Relaxed structures: Fm-3m Cu(110) on Pmn21 Cu2ZnSiS4(010)

10 cells of Cu(110) on 2 of Cu2ZnSiS4(010), with [001] along [100]; the film is strained by +2.0% and −3.4% in the plane and −0.1% along its normal. The learned potential PET-MAD placed the film on the substrate, for up to three pairs of terminations. DFT then relaxed up to 6 Å on each side of the interface, with the rest of the substrate held and the rest of the film rigid, and the same atoms of each slab alone.

The interface (Cu124S48Si12Zn12), relaxed in r2SCAN+rVV10:
196
Lattice="0 7.283 0 -12.1971 0 0 0 0 44.8" pbc="T T F"
S -11.485 1.728 7.28
S -5.386 1.728 7.28
S -11.483 5.562 7.279
S -5.385 5.562 7.279
Cu -9.411 1.819 7.969
Cu -3.312 1.819 7.969
Cu -9.411 5.462 7.973
Cu -3.313 5.462 7.973
S -8.183 0 8.299
S -2.085 0 8.299
Si -12.122 0.003 8.364
Si -6.023 0.003 8.364
Zn -12.063 3.647 8.502
Zn -5.965 3.647 8.502
S -8.345 3.641 8.641
S -2.246 3.641 8.641
S -11.442 0.004 10.414
S -5.343 0.004 10.414
Zn -9.102 0.002 10.459
Zn -3.004 0.002 10.459
Si -9.099 3.643 10.642
Si -3.001 3.643 10.642
S -11.239 3.643 10.683
S -5.14 3.643 10.683
Cu -6.104 1.79 11.598
Cu -0.006 1.79 11.598
Cu -6.105 5.499 11.596
Cu -0.006 5.499 11.596
S -8.369 1.901 11.661
S -2.27 1.901 11.661
S -8.369 5.387 11.659
S -2.27 5.387 11.659
S -11.426 1.729 13.759
S -5.328 1.729 13.759
Cu -9.166 1.84 13.802
Cu -3.067 1.84 13.802
Cu -9.166 5.443 13.802
Cu -3.067 5.443 13.802
S -11.426 5.554 13.759
S -5.328 5.554 13.759
S -8.194 0 14.741
S -2.095 0 14.741
Si -12.152 0 14.805
Si -6.053 0 14.805
Zn -12.16 3.642 14.924
Zn -6.061 3.642 14.924
S -8.395 3.642 14.972
S -2.297 3.642 14.972
S -11.445 0 16.819
S -5.346 0 16.819
Zn -9.11 0 16.867
Zn -3.012 0 16.867
S -11.243 3.642 17.05
Si -9.103 3.642 16.986
S -5.144 3.642 17.05
Si -3.004 3.642 16.986
Cu -6.117 1.802 17.989
Cu -0.018 1.802 17.989
S -8.377 1.912 18.032
S -2.279 1.912 18.032
S -8.377 5.37 18.032
S -2.279 5.37 18.032
Cu -6.117 5.481 17.989
Cu -0.018 5.481 17.989
S -11.434 1.759 20.131
S -5.332 1.755 20.148
S -11.428 5.593 20.096
S -5.332 5.594 20.138
Cu -9.176 1.87 20.178
Cu -3.074 1.875 20.18
Cu -9.167 5.459 20.18
Cu -3.076 5.503 20.174
S -8.179 0.028 21.094
S -2.109 0.048 21.129
Si -12.164 0.03 21.182
Si -6.031 0.033 21.236
Zn -0.035 3.724 21.225
S -8.35 3.662 21.333
Zn -6.004 3.691 21.33
S -2.348 3.694 21.358
S -11.412 6.926 23.125
S -11.232 3.292 23.246
Zn -9.143 7.235 23.152
S -5.322 7.17 23.23
Zn -3.007 0.073 23.279
Si -9.159 3.592 23.292
S -5.106 3.517 23.437
Si -2.994 3.7 23.409
S -8.508 1.865 24.432
S -2.114 1.98 24.37
S -8.503 5.347 24.405
S -2.147 5.444 24.356
Cu -11.558 0.391 25.2
Cu -6.298 0.411 25.192
Cu -11.577 4.05 25.26
Cu -6.249 4.077 25.253
Cu -10.109 2.165 26.327
Cu -10.104 5.806 26.326
Cu -2.809 5.824 26.45
Cu -7.63 2.211 26.467
Cu -5.209 2.212 26.498
Cu -2.811 2.188 26.474
Cu -0.391 2.185 26.467
Cu -7.636 5.819 26.46
Cu -0.375 5.846 26.491
Cu -5.21 5.882 26.512
Cu -11.326 0.37 27.619
Cu -8.894 0.354 27.621
Cu -11.329 4.007 27.648
Cu -8.898 4.002 27.65
Cu -6.453 0.382 27.663
Cu -4.016 0.384 27.657
Cu -1.573 0.365 27.669
Cu -6.446 4.024 27.702
Cu -4.026 4.028 27.654
Cu -1.568 4.014 27.672
Cu -10.112 2.19 28.88
Cu -7.683 2.199 28.933
Cu -2.802 2.211 28.908
Cu -0.36 2.193 28.936
Cu -10.113 5.839 28.882
Cu -7.684 5.847 28.935
Cu -2.803 5.845 28.899
Cu -5.237 2.198 28.954
Cu -5.236 5.847 28.965
Cu -0.36 5.84 28.951
Cu -11.336 0.377 30.164
Cu -8.906 0.382 30.177
Cu -6.461 0.383 30.191
Cu -4.021 0.383 30.195
Cu -1.582 0.384 30.192
Cu -11.335 4.016 30.174
Cu -8.906 4.022 30.179
Cu -6.463 4.024 30.204
Cu -4.026 4.024 30.192
Cu -1.581 4.023 30.192
Cu -10.121 2.199 31.437
Cu -7.691 2.201 31.45
Cu -2.801 2.203 31.438
Cu -10.121 5.843 31.436
Cu -7.691 5.845 31.449
Cu -2.801 5.843 31.433
Cu -5.244 2.203 31.459
Cu -0.36 2.201 31.452
Cu -5.245 5.846 31.463
Cu -0.36 5.844 31.456
Cu -11.342 0.382 32.717
Cu -8.903 0.382 32.717
Cu -6.463 0.382 32.717
Cu -4.024 0.382 32.717
Cu -1.584 0.382 32.717
Cu -11.342 4.023 32.717
Cu -8.903 4.023 32.717
Cu -6.463 4.023 32.717
Cu -4.024 4.023 32.717
Cu -1.584 4.023 32.717
Cu -10.12 2.202 33.956
Cu -7.681 2.202 33.956
Cu -5.242 2.202 33.956
Cu -2.802 2.202 33.956
Cu -0.363 2.202 33.956
Cu -10.12 5.844 33.956
Cu -7.681 5.844 33.956
Cu -5.242 5.844 33.956
Cu -2.802 5.844 33.956
Cu -0.363 5.844 33.956
Cu -11.336 0.382 35.187
Cu -8.897 0.382 35.187
Cu -6.457 0.382 35.187
Cu -4.018 0.382 35.187
Cu -1.578 0.382 35.187
Cu -11.336 4.023 35.187
Cu -8.897 4.023 35.187
Cu -6.457 4.023 35.187
Cu -4.018 4.023 35.187
Cu -1.578 4.023 35.187
Cu -10.117 2.201 36.487
Cu -7.677 2.201 36.487
Cu -5.238 2.201 36.487
Cu -2.799 2.201 36.487
Cu -0.359 2.201 36.487
Cu -10.117 5.842 36.487
Cu -7.677 5.842 36.487
Cu -5.238 5.842 36.487
Cu -2.799 5.842 36.487
Cu -0.359 5.842 36.487
Cu -11.337 0.38 37.617
Cu -8.897 0.38 37.617
Cu -6.458 0.38 37.617
Cu -4.018 0.38 37.617
Cu -1.579 0.38 37.617
Cu -11.337 4.022 37.617
Cu -8.897 4.022 37.617
Cu -6.458 4.022 37.617
Cu -4.018 4.022 37.617
Cu -1.579 4.022 37.617

The strained slab of Fm-3m Cu(110) alone (Cu100), relaxed in r2SCAN+rVV10:
100
Lattice="0 7.283 0 -12.1971 0 0 0 0 25.6" pbc="T T F"
Cu -10.127 2.226 7.209
Cu -7.688 2.226 7.21
Cu -5.249 2.226 7.21
Cu -2.809 2.226 7.21
Cu -0.37 2.225 7.21
Cu -10.127 5.867 7.209
Cu -7.688 5.867 7.21
Cu -5.249 5.867 7.21
Cu -2.809 5.867 7.21
Cu -0.37 5.867 7.21
Cu -11.348 0.405 8.332
Cu -8.909 0.405 8.331
Cu -6.469 0.405 8.332
Cu -4.03 0.405 8.332
Cu -1.59 0.405 8.332
Cu -11.348 4.046 8.331
Cu -8.909 4.046 8.332
Cu -6.469 4.046 8.333
Cu -4.03 4.046 8.332
Cu -1.59 4.046 8.332
Cu -10.131 2.226 9.641
Cu -7.691 2.226 9.642
Cu -5.252 2.225 9.642
Cu -2.812 2.226 9.642
Cu -0.373 2.226 9.642
Cu -10.131 5.867 9.641
Cu -7.691 5.867 9.642
Cu -5.252 5.868 9.642
Cu -2.812 5.867 9.642
Cu -0.373 5.867 9.642
Cu -11.353 0.405 10.887
Cu -8.914 0.405 10.887
Cu -6.474 0.405 10.888
Cu -4.035 0.405 10.887
Cu -1.595 0.405 10.888
Cu -11.353 4.047 10.887
Cu -8.914 4.047 10.887
Cu -6.474 4.046 10.888
Cu -4.035 4.047 10.887
Cu -1.595 4.047 10.888
Cu -10.136 2.226 12.16
Cu -7.697 2.226 12.16
Cu -5.257 2.226 12.16
Cu -2.818 2.226 12.16
Cu -0.378 2.226 12.16
Cu -10.136 5.867 12.16
Cu -7.697 5.867 12.16
Cu -5.257 5.867 12.16
Cu -2.818 5.867 12.16
Cu -0.378 5.867 12.16
Cu -11.358 0.405 13.425
Cu -8.918 0.405 13.425
Cu -6.479 0.405 13.425
Cu -4.04 0.405 13.425
Cu -1.6 0.405 13.425
Cu -11.358 4.047 13.425
Cu -8.918 4.047 13.425
Cu -6.479 4.047 13.425
Cu -4.04 4.047 13.425
Cu -1.6 4.047 13.425
Cu -10.136 2.226 14.663
Cu -7.697 2.226 14.663
Cu -5.257 2.226 14.663
Cu -2.818 2.226 14.663
Cu -0.379 2.226 14.663
Cu -10.136 5.867 14.663
Cu -7.697 5.867 14.663
Cu -5.257 5.867 14.663
Cu -2.818 5.867 14.663
Cu -0.379 5.867 14.663
Cu -11.352 0.405 15.894
Cu -8.913 0.405 15.894
Cu -6.473 0.405 15.894
Cu -4.034 0.405 15.894
Cu -1.594 0.405 15.894
Cu -11.352 4.047 15.894
Cu -8.913 4.047 15.894
Cu -6.473 4.047 15.894
Cu -4.034 4.047 15.894
Cu -1.594 4.047 15.894
Cu -10.133 2.224 17.194
Cu -7.693 2.224 17.194
Cu -5.254 2.224 17.194
Cu -2.814 2.224 17.194
Cu -0.375 2.224 17.194
Cu -10.133 5.866 17.194
Cu -7.693 5.866 17.194
Cu -5.254 5.866 17.194
Cu -2.814 5.866 17.194
Cu -0.375 5.866 17.194
Cu -11.353 0.404 18.324
Cu -8.913 0.404 18.324
Cu -6.474 0.404 18.324
Cu -4.034 0.404 18.324
Cu -1.595 0.404 18.324
Cu -11.353 4.045 18.324
Cu -8.913 4.045 18.324
Cu -6.474 4.045 18.324
Cu -4.034 4.045 18.324
Cu -1.595 4.045 18.324
